Relaxed structures from a DFT study of interstitial O near the interface of Si4O5N2 on Si(001)

They can include metastable forms and reference structures, such as a clean host or a free molecule. Learned potentials proposed many of the starting structures, and made any amorphous part.

A periodic cell (H6N22O55Si154), relaxed in r2SCAN:
237
Lattice="11.5491 0 0 0 11.5491 0 -0.5436 -0.5228 28.8671" pbc="T T T"
O 0.489 11.474 0.148
O 10.874 7.282 0.165
Si 10.408 0.109 0.256
O 3.337 11.318 0.322
Si 2.179 3.55 0.622
Si 9.291 3.822 0.577
O 5.134 6.012 0.583
Si 4.553 7.522 0.642
Si 4.975 11.24 0.629
Si 5.187 3.275 0.812
O 9.688 10.325 0.82
Si 9.424 7.309 1.017
Si 2.248 7.575 0.994
Si 1.862 11.378 1.07
Si 9.604 1.794 1.779
O 5.522 8.05 1.842
Si 5.452 5.223 2.03
Si 1.773 5.511 2.004
Si 5.499 1.45 2.124
Si 9.459 9.336 2.118
Si 1.851 1.827 2.222
Si 9.357 5.425 2.264
Si 1.767 9.43 2.324
Si 5.505 9.638 2.297
Si 7.604 1.687 3.236
Si 11.366 1.848 3.401
Si 11.396 5.532 3.43
Si 7.362 5.575 3.427
Si 3.628 5.545 3.495
Si 11.331 9.421 3.541
Si 7.54 9.591 3.471
Si 3.707 1.715 3.621
Si 3.633 9.557 3.712
Si 7.493 3.612 4.729
Si 7.567 -0.08 4.826
Si 11.351 7.464 4.829
Si 7.464 7.557 4.751
Si 11.35 11.435 4.778
Si 3.695 3.673 4.91
Si 11.38 3.68 4.862
Si 3.671 7.503 4.859
Si 3.626 11.434 5.037
Si 9.397 7.508 6.148
Si 5.638 3.648 6.213
Si 1.746 3.663 6.239
Si 9.41 3.68 6.16
Si 1.728 7.508 6.197
Si 5.6 7.529 6.2
Si 1.657 11.423 6.248
Si 5.638 11.415 6.22
Si 9.467 11.427 6.192
Si 9.414 5.606 7.546
Si 1.7 9.461 7.531
Si 9.437 9.463 7.51
Si 5.609 1.75 7.597
Si 1.717 1.764 7.614
Si 9.447 1.777 7.571
Si 1.742 5.605 7.585
Si 5.631 5.599 7.558
Si 5.605 9.468 7.551
Si 3.669 1.74 8.928
Si 7.527 1.747 8.941
Si 3.69 5.61 8.926
Si 7.524 5.617 8.948
Si 11.35 5.614 8.929
Si 3.639 9.485 8.871
Si 7.529 9.478 8.907
Si 11.351 9.473 8.903
Si 11.358 1.768 8.959
Si -0.178 -0.172 10.312
Si 3.654 -0.18 10.287
Si 7.519 -0.171 10.318
Si -0.179 3.682 10.298
Si 3.677 3.661 10.271
Si 7.515 3.67 10.276
Si -0.176 7.575 10.271
Si 3.657 7.583 10.251
Si 7.527 7.571 10.278
Si 1.765 3.648 11.643
Si 9.432 3.636 11.618
Si 5.594 3.677 11.632
Si 9.46 7.598 11.626
Si 5.579 7.653 11.607
Si 1.76 -0.178 11.688
Si 5.562 -0.167 11.662
Si 9.453 -0.162 11.681
Si 1.746 7.551 11.652
Si 9.48 5.607 12.842
Si 5.535 5.69 12.847
Si 5.562 1.752 13.019
Si 1.754 5.581 12.964
Si 1.745 1.747 13.064
Si 9.443 1.754 13.056
Si 1.806 9.454 13.076
Si 5.615 9.517 13.109
Si 9.448 9.487 13.072
Si 7.515 5.774 14.04
Si -0.214 5.434 14.251
Si 3.693 5.671 14.309
Si -0.184 1.704 14.444
Si 7.48 1.724 14.382
Si 3.674 1.808 14.44
Si -0.15 9.412 14.392
Si 3.714 9.457 14.527
Si 7.556 9.623 14.512
Si 7.332 3.859 15.287
Si -0.124 7.362 15.527
Si 7.528 7.549 15.588
Si 3.615 3.807 15.748
Si -0.175 -0.248 15.804
Si 3.741 -0.103 15.82
Si -0.259 3.611 15.84
Si 3.733 7.473 15.874
Si 7.624 -0.015 16.054
Si 9.073 3.864 16.749
Si 5.627 4.447 16.8
Si 9.487 7.091 16.772
Si 5.78 6.801 16.947
Si 1.684 6.885 16.934
Si 1.752 0.169 17.028
H 1.73 1.668 17.034
Si 1.709 4.375 17.069
Si 5.587 -0.042 17.316
N 9.29 5.435 17.41
Si 9.688 -0.044 17.461
O 8.311 2.761 17.778
O 1.372 7.856 18.232
O 5.37 10.111 18.216
O 6.047 3.956 18.347
N 5.66 1.345 18.433
N 9.776 7.644 18.411
O 10.268 1.118 18.499
O 6.281 6.982 18.505
O 9.467 10.244 18.461
Si 6.909 2.602 18.606
O 1.999 3.715 18.553
Si 9.706 6.016 18.944
Si 1.856 -0.05 19.365
Si 9.386 8.945 19.421
O 11.139 5.452 19.453
N 3.572 -0.099 19.622
O 3.418 8.673 19.569
Si 4.434 9.942 19.559
Si 1.808 8.382 19.693
Si 4.555 1.324 19.802
N 1.06 1.493 19.944
Si 7.136 7.068 19.883
Si 10.881 1.336 20.004
Si 1.937 3.043 20.033
N 7.799 8.67 20.014
O 7.414 2.326 20.108
N 8.487 5.936 20.117
N 1.19 9.999 20.065
N 3.498 2.529 20.58
O 1.36 7.106 20.68
O 7.569 -0.298 20.807
O 10.153 2.537 20.822
Si 0.449 5.705 20.815
O 10.368 9.046 20.763
O 5.417 9.71 20.822
O 10.608 0.019 20.896
H 6.144 6.836 20.933
O 1.331 4.3 20.972
Si 7.022 9.75 21.074
Si 7.073 1.192 21.239
Si -0.107 10.215 21.182
N 5.39 1.168 21.354
Si 9.015 5.662 21.723
N 10.751 5.876 22.022
H 2.921 0.524 22.093
Si 3.898 1.616 22.082
Si 9.29 2.702 22.21
O 8.624 4.169 22.2
O 8.056 1.661 22.437
O 8.101 6.709 22.554
O 7.328 9.284 22.61
O 0.521 10.4 22.678
Si 7.235 7.83 23.323
O 5.647 7.444 23.367
O 10.29 2.516 23.462
O 3.966 2.048 23.654
H 1.242 4.704 23.737
Si 10.961 6.159 23.713
O 10.817 7.743 24.069
Si 1.006 10.912 24.169
H 7.067 4.39 24.313
N 0.858 5.45 24.302
O 3.231 8.107 24.337
O 2.525 -0.068 24.365
O 9.642 5.537 24.447
O 0.08 0.599 24.641
Si 4.711 7.524 24.686
Si 10.478 1.71 24.849
Si 3.59 1.037 24.917
N 7.843 7.755 24.924
N 7.101 4.957 25.149
N 0.876 9.501 25.13
O 9.118 0.939 25.268
Si 8.38 6.085 25.309
Si 10.902 8.765 25.333
O 4.92 0.267 25.43
O 4.593 6.033 25.358
O 9.787 9.931 25.367
Si 2.195 8.515 25.54
N 5.389 8.623 25.826
O 10.88 2.782 25.983
Si 1.339 5.553 25.958
N 7.291 10.555 26.039
Si 8.906 -0.446 26.082
O 3.024 1.953 26.125
Si 5.722 5.142 26.146
Si 7.074 8.831 26.051
O 1.791 7.087 26.2
O 2.472 4.478 26.391
Si 5.942 -0.083 26.661
O 10.85 7.931 26.717
O 2.963 9.381 26.657
N 5.092 3.669 26.779
N 8.857 6.144 26.936
Si 3.396 3.289 27.003
N -0.013 5.261 26.995
Si 4.459 9.099 27.174
O 6.492 1.301 27.3
Si -0.427 3.622 27.338
O 6.276 6.022 27.404
Si 10.44 6.52 27.424
O 9.398 -0.156 27.599
O 7.449 8.361 27.565
Si 6.076 2.757 27.919
Si 7.61 6.771 27.943
N 5.117 10.529 27.885
O 0.717 2.828 28.154
O 4.37 7.885 28.221
O 9.904 3.634 28.37
O 7.436 3.44 28.469
H 1.187 7.276 28.502
N 3.182 2.98 28.716

A periodic cell (H6N22O55Si154), relaxed in r2SCAN:
237
Lattice="11.5491 0 0 0 11.5491 0 -0.5436 -0.5228 28.8671" pbc="T T T"
O 10.88 7.29 0.177
O 3.354 11.341 0.268
O 9.89 1.137 0.459
Si 2.183 3.558 0.631
Si 9.253 3.982 0.592
O 5.14 6.033 0.582
Si 4.561 7.544 0.633
O 9.865 10.206 0.633
Si 4.979 11.264 0.618
Si 5.191 3.291 0.819
Si 1.823 11.355 0.885
Si 9.427 7.345 1.026
Si 2.251 7.583 0.972
Si 9.492 2.004 1.806
O 5.507 8.073 1.851
Si 5.447 5.246 2.03
Si 1.777 5.527 1.998
Si 9.493 9.398 2.02
Si 5.451 1.467 2.134
Si 1.762 1.78 2.133
Si 9.357 5.514 2.31
Si 1.743 9.467 2.251
Si 5.492 9.668 2.285
Si 7.533 1.735 3.263
Si 11.311 1.86 3.376
Si 7.343 5.619 3.435
Si 11.408 5.564 3.435
Si 7.556 9.658 3.403
Si 3.618 5.567 3.493
Si 11.323 9.46 3.498
Si 3.613 1.707 3.572
Si 3.597 9.594 3.67
Si 7.457 3.656 4.741
Si 7.458 7.621 4.718
Si 7.539 -0.052 4.818
Si 11.361 3.695 4.848
Si 3.647 7.541 4.834
Si 11.344 7.507 4.81
Si 11.32 11.456 4.763
Si 3.649 3.671 4.876
Si 3.59 11.45 5.019
Si 9.389 3.701 6.15
Si 9.384 7.54 6.127
Si 1.627 -0.106 6.237
Si 9.441 -0.102 6.183
Si 1.72 3.68 6.231
Si 5.59 3.666 6.199
Si 1.713 7.541 6.187
Si 5.584 7.574 6.17
Si 5.607 11.431 6.203
Si 5.6 5.631 7.528
Si 9.396 5.633 7.527
Si 1.679 9.486 7.529
Si 5.578 9.492 7.545
Si 9.417 9.484 7.503
Si 1.696 1.781 7.609
Si 5.585 1.767 7.585
Si 9.428 1.796 7.563
Si 1.719 5.63 7.57
Si 3.649 1.755 8.922
Si 7.505 1.762 8.93
Si 3.668 5.635 8.913
Si 7.497 5.634 8.923
Si 11.329 5.635 8.919
Si 3.617 9.505 8.87
Si 7.507 9.495 8.898
Si 11.33 9.491 8.9
Si 11.337 1.784 8.955
Si 3.635 7.601 10.249
Si 3.636 -0.163 10.287
Si 7.501 -0.155 10.312
Si 11.352 -0.157 10.31
Si 3.66 3.681 10.26
Si 7.495 3.688 10.262
Si 11.352 3.701 10.291
Si 7.505 7.584 10.265
Si 11.353 7.59 10.267
Si 1.749 3.663 11.637
Si 5.578 3.69 11.626
Si 9.411 3.65 11.611
Si 9.438 7.608 11.62
Si 5.561 7.664 11.603
Si 1.741 -0.167 11.689
Si 5.546 -0.156 11.662
Si 9.433 -0.151 11.679
Si 1.725 7.564 11.653
Si 9.462 5.618 12.841
Si 5.521 5.701 12.847
Si 5.549 1.763 13.018
Si 1.738 5.593 12.964
Si 1.73 1.76 13.062
Si 9.425 1.765 13.053
Si 1.786 9.465 13.081
Si 5.6 9.525 13.11
Si 9.431 9.496 13.071
Si 7.5 5.781 14.046
Si -0.231 5.443 14.251
Si 3.68 5.678 14.311
Si -0.2 1.713 14.442
Si 7.467 1.728 14.386
Si 3.66 1.814 14.44
Si -0.169 9.422 14.4
Si 3.7 9.461 14.529
Si 7.542 9.625 14.517
Si 7.319 3.864 15.29
Si -0.135 7.367 15.533
Si 7.522 7.552 15.6
Si 3.603 3.812 15.749
Si -0.193 -0.235 15.813
Si 3.728 -0.1 15.822
Si -0.273 3.617 15.839
Si 3.727 7.476 15.88
Si 7.615 -0.016 16.062
Si 9.06 3.862 16.752
Si 5.615 4.447 16.807
Si 9.482 7.087 16.787
Si 1.677 6.884 16.936
Si 1.741 0.168 17.034
Si 5.775 6.8 16.961
H 1.721 1.666 17.051
Si 1.697 4.371 17.072
Si 5.577 -0.046 17.317
N 9.281 5.43 17.419
Si 9.68 -0.042 17.489
O 8.299 2.759 17.781
O 1.367 7.851 18.237
O 5.362 10.105 18.217
N 5.65 1.338 18.437
O 6.035 3.95 18.352
N 9.78 7.63 18.429
O 10.242 1.117 18.544
O 6.285 6.971 18.519
O 9.482 10.229 18.474
Si 6.898 2.597 18.612
O 1.986 3.7 18.553
Si 9.705 5.999 18.955
Si 1.847 -0.063 19.373
Si 9.397 8.932 19.439
O 11.14 5.431 19.457
N 3.562 -0.113 19.627
O 3.418 8.659 19.574
Si 4.432 9.93 19.564
Si 1.808 8.369 19.699
Si 4.544 1.31 19.802
Si 7.143 7.053 19.897
Si 10.871 1.32 20.046
N 1.05 1.48 19.96
Si 1.931 3.029 20.035
N 7.808 8.655 20.026
O 7.404 2.319 20.116
N 8.49 5.911 20.134
N 1.19 9.984 20.075
N 3.493 2.518 20.581
O 1.36 7.09 20.683
O 7.566 -0.305 20.8
Si 0.453 5.687 20.817
O 10.378 9.027 20.785
O 5.421 9.695 20.822
O 10.607 -0.007 20.922
O 10.151 2.502 20.902
H 6.152 6.823 20.949
O 1.334 4.284 20.976
Si 7.027 9.741 21.077
Si 7.056 1.179 21.238
Si -0.095 10.199 21.206
N 5.375 1.143 21.351
Si 9.023 5.636 21.74
N 10.759 5.845 22.029
H 2.895 0.536 22.107
Si 3.894 1.608 22.088
O 8.631 4.149 22.245
Si 9.261 2.663 22.275
O 8.004 1.643 22.462
O 8.126 6.703 22.567
O 7.345 9.285 22.614
O 0.553 10.406 22.693
Si 7.268 7.832 23.332
O 5.681 7.442 23.374
O 10.191 2.421 23.566
O 4 2.032 23.66
Si 10.985 6.128 23.716
H 1.242 4.645 23.772
O 10.876 7.715 24.062
Si 1.056 10.911 24.183
H 7.087 4.393 24.32
N 0.878 5.421 24.309
O 3.272 8.12 24.336
O 2.585 -0.09 24.388
O 9.662 5.532 24.46
O 0.143 0.605 24.668
Si 4.749 7.539 24.692
Si 3.651 1.023 24.933
N 7.874 7.759 24.934
Si 10.527 1.684 24.962
N 0.918 9.493 25.13
N 7.116 4.962 25.154
Si 8.401 6.085 25.319
Si 10.954 8.74 25.316
O 9.831 9.899 25.319
O 5.006 0.284 25.446
O 4.612 6.053 25.369
Si 2.237 8.514 25.542
O 9.285 0.903 25.651
N 5.432 8.653 25.821
O 10.967 2.847 25.982
Si 1.358 5.549 25.963
O 3.067 1.934 26.139
Si 5.735 5.148 26.149
Si 7.115 8.836 26.071
N 7.391 10.558 26.146
O 1.82 7.083 26.185
Si 9.065 10.971 26.297
O 2.483 4.465 26.388
Si 6.02 -0.059 26.694
O 10.87 7.941 26.722
O 3.001 9.382 26.66
N 5.101 3.677 26.781
N 8.878 6.143 26.945
Si 3.41 3.284 27.007
N 0.014 5.287 27.018
Si 4.501 9.123 27.174
O 6.548 1.334 27.341
Si -0.416 3.656 27.365
O 6.285 6.03 27.404
Si 10.457 6.534 27.437
O 7.47 8.347 27.582
Si 6.093 2.792 27.931
N 5.154 10.553 27.891
Si 7.624 6.757 27.952
O 0.72 2.848 28.168
O 4.412 7.905 28.219
O 9.901 3.66 28.384
O 7.416 3.564 28.456
H 1.197 7.266 28.475
O 0.045 10.83 28.639
Si 9.943 10.856 28.567
N 3.187 2.99 28.722

A periodic cell (H6N22O55Si154), relaxed in HSE06:
237
Lattice="11.5491 0 0 0 11.5491 0 -0.5436 -0.5228 28.8671" pbc="T T T"
O 10.876 7.273 0.167
O 0.48 11.477 0.183
Si 10.402 0.109 0.285
O 3.331 11.312 0.348
Si 2.178 3.558 0.639
Si 9.29 3.814 0.584
O 5.131 6.019 0.61
Si 4.967 11.237 0.642
Si 4.551 7.527 0.672
Si 5.169 3.283 0.823
O 9.681 10.333 0.858
Si 9.43 7.31 1.018
Si 2.247 7.572 1.027
Si 1.858 11.378 1.094
Si 9.607 1.798 1.802
O 5.519 8.053 1.869
Si 5.445 5.226 2.049
Si 1.778 5.509 2.034
Si 5.492 1.455 2.131
Si 9.46 9.328 2.139
Si 1.855 1.832 2.238
Si 9.36 5.425 2.266
Si 1.764 9.432 2.348
Si 5.501 9.64 2.317
Si 7.601 1.688 3.246
Si 11.37 1.851 3.418
Si 11.394 5.531 3.445
Si 7.366 5.57 3.438
Si 3.628 5.547 3.519
Si 7.538 9.586 3.488
Si 3.709 1.716 3.636
Si 11.33 9.418 3.563
Si 3.632 9.559 3.73
Si 7.493 3.61 4.74
Si 7.567 -0.079 4.835
Si 11.35 7.46 4.845
Si 7.464 7.552 4.763
Si 11.35 11.437 4.791
Si 3.697 3.672 4.926
Si 11.38 3.681 4.878
Si 3.671 7.505 4.876
Si 3.626 11.436 5.053
Si 5.641 3.647 6.226
Si 9.409 3.68 6.17
Si 1.727 7.508 6.211
Si 5.602 7.528 6.212
Si 9.395 7.506 6.16
Si 5.641 11.415 6.23
Si 9.466 11.429 6.202
Si 1.747 3.664 6.251
Si 1.656 11.424 6.259
Si 1.7 9.463 7.54
Si 9.437 9.464 7.517
Si 5.611 1.749 7.607
Si 1.716 1.764 7.624
Si 9.446 1.777 7.58
Si 1.742 5.605 7.596
Si 5.632 5.599 7.568
Si 9.414 5.605 7.555
Si 5.607 9.469 7.559
Si 3.669 1.74 8.934
Si 7.527 1.747 8.949
Si 3.691 5.611 8.934
Si 11.349 5.616 8.937
Si 3.639 9.487 8.876
Si 7.53 9.479 8.914
Si 11.351 9.476 8.908
Si 11.357 1.768 8.967
Si 7.524 5.618 8.956
Si -0.178 -0.171 10.317
Si 3.654 -0.18 10.292
Si 7.52 -0.17 10.325
Si -0.178 3.684 10.303
Si 3.677 3.662 10.274
Si 7.516 3.671 10.28
Si -0.176 7.577 10.274
Si 3.657 7.586 10.255
Si 7.528 7.573 10.283
Si 9.432 3.638 11.62
Si 1.766 3.651 11.644
Si 5.595 3.676 11.633
Si 9.461 7.602 11.629
Si 5.58 7.657 11.608
Si 1.759 -0.177 11.692
Si 5.562 -0.167 11.666
Si 9.453 -0.161 11.686
Si 1.746 7.554 11.654
Si 9.483 5.611 12.84
Si 5.535 5.691 12.841
Si 5.563 1.754 13.019
Si 1.755 5.585 12.963
Si 1.745 1.751 13.064
Si 9.443 1.757 13.057
Si 1.805 9.456 13.079
Si 5.615 9.518 13.111
Si 9.447 9.489 13.075
Si 7.514 5.776 14.03
Si -0.212 5.439 14.249
Si 3.697 5.672 14.303
Si -0.184 1.711 14.442
Si 7.481 1.726 14.38
Si 3.675 1.811 14.437
Si -0.15 9.416 14.394
Si 3.714 9.457 14.526
Si 7.555 9.626 14.513
Si 7.335 3.865 15.279
Si -0.121 7.364 15.528
Si 7.531 7.545 15.578
Si 3.616 3.811 15.74
Si -0.177 -0.239 15.799
Si 3.737 -0.101 15.815
Si -0.26 3.62 15.834
Si 3.741 7.468 15.865
Si 7.62 -0.01 16.052
Si 9.071 3.87 16.745
Si 5.628 4.449 16.787
Si 9.486 7.085 16.767
Si 5.788 6.8 16.942
Si 1.694 6.881 16.924
Si 1.75 0.188 17.018
H 1.729 1.688 17.006
Si 1.711 4.378 17.059
Si 5.578 -0.032 17.314
N 9.294 5.436 17.414
Si 9.686 -0.037 17.457
O 8.301 2.761 17.76
O 1.399 7.846 18.227
O 5.362 10.125 18.213
O 6.042 3.954 18.331
N 5.65 1.354 18.425
N 9.762 7.65 18.4
O 9.464 10.245 18.443
O 10.263 1.117 18.502
O 1.995 3.723 18.544
O 6.295 6.987 18.496
Si 6.903 2.603 18.593
Si 9.702 6.028 18.945
Si 1.856 -0.039 19.355
Si 9.385 8.954 19.41
O 11.133 5.473 19.461
N 3.569 -0.086 19.615
O 3.424 8.685 19.572
Si 4.433 9.957 19.558
Si 1.818 8.386 19.685
Si 4.55 1.336 19.794
N 1.059 1.502 19.932
Si 7.141 7.084 19.878
Si 10.883 1.334 20.003
Si 1.933 3.054 20.024
N 7.801 8.686 20.013
N 1.197 10.004 20.048
O 7.411 2.322 20.092
N 8.489 5.955 20.122
N 3.49 2.534 20.574
O 1.363 7.118 20.677
O 10.378 9.053 20.741
O 7.565 -0.291 20.829
O 10.154 2.521 20.835
Si 0.449 5.722 20.815
O 5.418 9.726 20.816
O 10.625 0.016 20.891
H 6.142 6.857 20.925
O 1.328 4.313 20.959
Si 7.019 9.757 21.077
Si 7.065 1.204 21.233
Si -0.094 10.213 21.171
N 5.384 1.184 21.341
Si 9.018 5.675 21.726
N 10.753 5.896 22.027
H 2.922 0.524 22.085
Si 3.893 1.62 22.074
Si 9.286 2.703 22.214
O 8.641 4.176 22.189
O 8.036 1.683 22.432
O 8.088 6.707 22.558
O 7.313 9.277 22.607
O 0.534 10.388 22.667
Si 7.222 7.827 23.324
O 5.635 7.445 23.375
O 10.265 2.507 23.479
O 3.969 2.041 23.648
H 1.239 4.72 23.734
Si 10.955 6.169 23.72
O 10.81 7.747 24.087
Si 1.005 10.905 24.16
H 7.071 4.382 24.331
N 0.846 5.452 24.309
O 2.515 -0.056 24.36
O 9.631 5.548 24.442
O 3.23 8.097 24.352
O 0.066 0.583 24.622
Si 4.71 7.521 24.7
Si 3.588 1.039 24.913
Si 10.475 1.696 24.858
N 7.826 7.757 24.926
N 0.878 9.498 25.128
N 7.102 4.958 25.16
O 9.122 0.926 25.298
Si 8.374 6.094 25.31
O 4.907 0.257 25.436
O 4.603 6.032 25.371
Si 10.905 8.764 25.351
O 9.783 9.921 25.409
Si 2.191 8.505 25.549
N 5.38 8.62 25.842
O 10.898 2.759 25.992
Si 1.33 5.547 25.962
Si 8.901 -0.453 26.113
O 3.035 1.961 26.121
Si 7.064 8.831 26.059
N 7.282 10.555 26.056
Si 5.729 5.143 26.16
O 1.784 7.078 26.205
O 2.464 4.474 26.391
Si 5.925 -0.088 26.67
O 10.868 7.924 26.729
O 2.955 9.363 26.671
N 5.091 3.675 26.794
N 8.86 6.157 26.933
Si 3.395 3.293 27.006
N -0.021 5.251 26.995
Si 4.45 9.093 27.192
O 6.462 1.298 27.31
Si -0.435 3.612 27.343
O 6.286 6.016 27.418
Si 10.443 6.516 27.427
O 9.384 -0.163 27.631
O 7.445 8.359 27.569
Si 6.061 2.753 27.934
Si 7.617 6.775 27.944
N 5.103 10.526 27.897
O 0.698 2.839 28.188
O 4.365 7.892 28.253
O 9.877 3.619 28.351
O 7.419 3.413 28.504
H 1.191 7.254 28.531
N 3.172 2.988 28.719

A periodic cell (H6N22O55Si154, charge +1, net moment 1 μB), relaxed in HSE06:
237
Lattice="11.5491 0 0 0 11.5491 0 -0.5436 -0.5228 28.8671" pbc="T T T"
O 10.875 7.273 0.166
O 0.479 11.479 0.192
Si 10.399 0.113 0.283
O 3.331 11.318 0.365
Si 2.175 3.557 0.634
Si 9.288 3.82 0.58
O 5.134 6.018 0.618
Si 4.969 11.244 0.637
Si 4.557 7.527 0.672
Si 5.167 3.281 0.815
O 9.677 10.344 0.871
Si 9.428 7.313 1.009
Si 2.252 7.571 1.027
Si 1.854 11.381 1.098
Si 9.606 1.804 1.802
O 5.524 8.056 1.872
Si 1.779 5.51 2.042
Si 5.498 1.459 2.14
Si 5.447 5.223 2.053
Si 9.458 9.328 2.139
Si 1.85 1.836 2.249
Si 9.362 5.432 2.266
Si 5.503 9.64 2.326
Si 1.761 9.427 2.354
Si 7.606 1.688 3.25
Si 11.365 1.855 3.421
Si 11.394 5.529 3.447
Si 7.37 5.565 3.439
Si 3.629 5.539 3.521
Si 7.539 9.584 3.496
Si 3.71 1.717 3.636
Si 11.326 9.421 3.568
Si 3.626 9.555 3.734
Si 7.495 3.608 4.745
Si 7.57 -0.08 4.841
Si 7.464 7.549 4.767
Si 11.352 7.462 4.848
Si 11.349 11.438 4.797
Si 3.698 3.67 4.936
Si 11.379 3.684 4.886
Si 3.674 7.499 4.882
Si 3.629 11.431 5.058
Si 5.644 3.645 6.229
Si 9.41 3.68 6.175
Si 1.728 7.508 6.213
Si 5.604 7.525 6.215
Si 9.396 7.505 6.161
Si 5.644 11.415 6.233
Si 9.465 11.43 6.208
Si 1.746 3.664 6.255
Si 1.654 11.425 6.262
Si 1.706 9.461 7.543
Si 9.438 9.462 7.518
Si 5.611 1.75 7.612
Si 1.72 1.765 7.628
Si 9.448 1.779 7.585
Si 1.744 5.604 7.599
Si 5.629 5.596 7.571
Si 9.415 5.605 7.557
Si 5.608 9.467 7.561
Si 3.67 1.738 8.937
Si 3.692 5.612 8.936
Si 11.35 5.617 8.936
Si 3.644 9.486 8.879
Si 7.532 9.478 8.914
Si 11.351 9.476 8.907
Si 7.529 1.744 8.951
Si 11.357 1.766 8.968
Si 7.526 5.618 8.955
Si -0.174 -0.173 10.315
Si 3.657 -0.18 10.294
Si 7.522 -0.171 10.323
Si -0.174 3.685 10.3
Si 3.677 3.662 10.274
Si 7.516 3.671 10.277
Si -0.173 7.576 10.272
Si 3.658 7.584 10.256
Si 7.527 7.571 10.28
Si 9.434 3.636 11.616
Si 1.766 3.65 11.645
Si 5.596 3.675 11.631
Si 9.461 7.604 11.625
Si 5.581 7.657 11.609
Si 1.76 -0.179 11.693
Si 5.565 -0.168 11.666
Si 9.455 -0.163 11.681
Si 1.747 7.556 11.655
Si 9.485 5.61 12.833
Si 5.532 5.689 12.838
Si 5.564 1.754 13.017
Si 1.756 5.586 12.959
Si 1.747 1.749 13.061
Si 9.446 1.754 13.051
Si 1.807 9.455 13.079
Si 5.617 9.518 13.11
Si 9.449 9.489 13.072
Si 7.515 5.775 14.028
Si -0.211 5.438 14.248
Si 3.695 5.672 14.304
Si -0.182 1.709 14.441
Si 7.485 1.724 14.378
Si 3.675 1.809 14.437
Si -0.15 9.415 14.394
Si 3.715 9.457 14.527
Si 7.557 9.627 14.512
Si 7.335 3.863 15.273
Si -0.12 7.362 15.526
Si 7.532 7.545 15.572
Si 3.616 3.809 15.736
Si -0.175 -0.24 15.798
Si 3.737 -0.101 15.815
Si -0.258 3.618 15.829
Si 3.742 7.469 15.864
Si 7.621 -0.01 16.051
Si 9.07 3.868 16.746
Si 5.63 4.45 16.785
Si 9.486 7.082 16.769
Si 5.79 6.801 16.942
Si 1.694 6.883 16.926
Si 1.75 0.188 17.02
H 1.725 1.688 16.994
Si 1.713 4.377 17.061
Si 5.577 -0.031 17.317
N 9.294 5.434 17.411
Si 9.689 -0.037 17.46
O 8.299 2.758 17.754
O 1.397 7.85 18.223
O 5.362 10.124 18.208
O 6.045 3.954 18.324
N 5.649 1.355 18.423
N 9.76 7.649 18.397
O 9.464 10.242 18.438
O 10.265 1.118 18.5
O 1.996 3.718 18.541
O 6.299 6.987 18.491
Si 6.903 2.602 18.594
Si 9.7 6.027 18.946
Si 1.857 -0.038 19.36
Si 9.384 8.953 19.41
O 11.133 5.473 19.456
N 3.57 -0.086 19.61
O 3.424 8.684 19.565
Si 4.434 9.956 19.556
Si 1.819 8.387 19.684
Si 4.55 1.336 19.796
N 1.06 1.502 19.93
Si 7.141 7.084 19.879
Si 10.884 1.334 20.006
Si 1.934 3.053 20.025
N 7.801 8.686 20.011
N 1.198 10.005 20.047
O 7.412 2.322 20.09
N 8.487 5.954 20.121
N 3.491 2.534 20.574
O 1.362 7.118 20.672
O 10.38 9.051 20.737
O 7.565 -0.29 20.824
O 10.153 2.522 20.833
Si 0.448 5.722 20.812
O 5.418 9.725 20.812
O 10.624 0.014 20.889
H 6.137 6.857 20.921
O 1.328 4.314 20.955
Si 7.02 9.758 21.076
Si 7.066 1.203 21.233
Si -0.094 10.212 21.171
N 5.384 1.184 21.34
Si 9.017 5.675 21.726
N 10.752 5.897 22.024
H 2.921 0.526 22.085
Si 3.894 1.62 22.076
Si 9.286 2.703 22.214
O 8.641 4.176 22.189
O 8.037 1.683 22.432
O 8.087 6.707 22.558
O 7.314 9.278 22.606
O 0.534 10.385 22.667
Si 7.221 7.829 23.322
O 5.634 7.448 23.376
O 10.266 2.508 23.477
O 3.97 2.041 23.649
H 1.262 4.746 23.725
Si 10.954 6.17 23.717
O 10.805 7.749 24.084
Si 1.005 10.903 24.158
H 7.067 4.385 24.33
N 0.845 5.456 24.31
O 2.515 -0.059 24.361
O 9.632 5.548 24.442
O 3.227 8.099 24.356
O 0.065 0.58 24.62
Si 4.707 7.523 24.699
Si 3.587 1.037 24.912
Si 10.477 1.696 24.854
N 7.826 7.758 24.926
N 0.877 9.498 25.13
N 7.101 4.958 25.16
O 9.124 0.93 25.301
Si 8.373 6.095 25.306
Si 10.903 8.765 25.348
O 4.905 0.258 25.44
O 4.6 6.035 25.373
O 9.782 9.922 25.409
Si 2.189 8.505 25.553
N 5.379 8.621 25.844
O 10.904 2.757 25.991
Si 1.329 5.55 25.961
Si 8.901 -0.452 26.11
O 3.033 1.959 26.122
Si 7.064 8.832 26.058
N 7.282 10.556 26.058
Si 5.727 5.145 26.157
O 1.787 7.078 26.215
O 2.462 4.476 26.397
Si 5.927 -0.086 26.667
O 10.865 7.924 26.728
O 2.952 9.363 26.679
N 5.088 3.677 26.794
N 8.857 6.156 26.932
Si 3.393 3.292 26.999
N -0.023 5.251 26.996
Si 4.449 9.094 27.19
O 6.465 1.298 27.314
Si -0.439 3.613 27.337
O 6.281 6.015 27.422
Si 10.44 6.517 27.423
O 9.383 -0.165 27.633
O 7.443 8.361 27.57
Si 6.06 2.754 27.927
Si 7.613 6.775 27.937
N 5.102 10.529 27.9
O 0.689 2.841 28.196
O 9.87 3.617 28.344
O 4.369 7.9 28.261
O 7.409 3.419 28.516
H 1.19 7.255 28.534
N 3.168 2.985 28.721
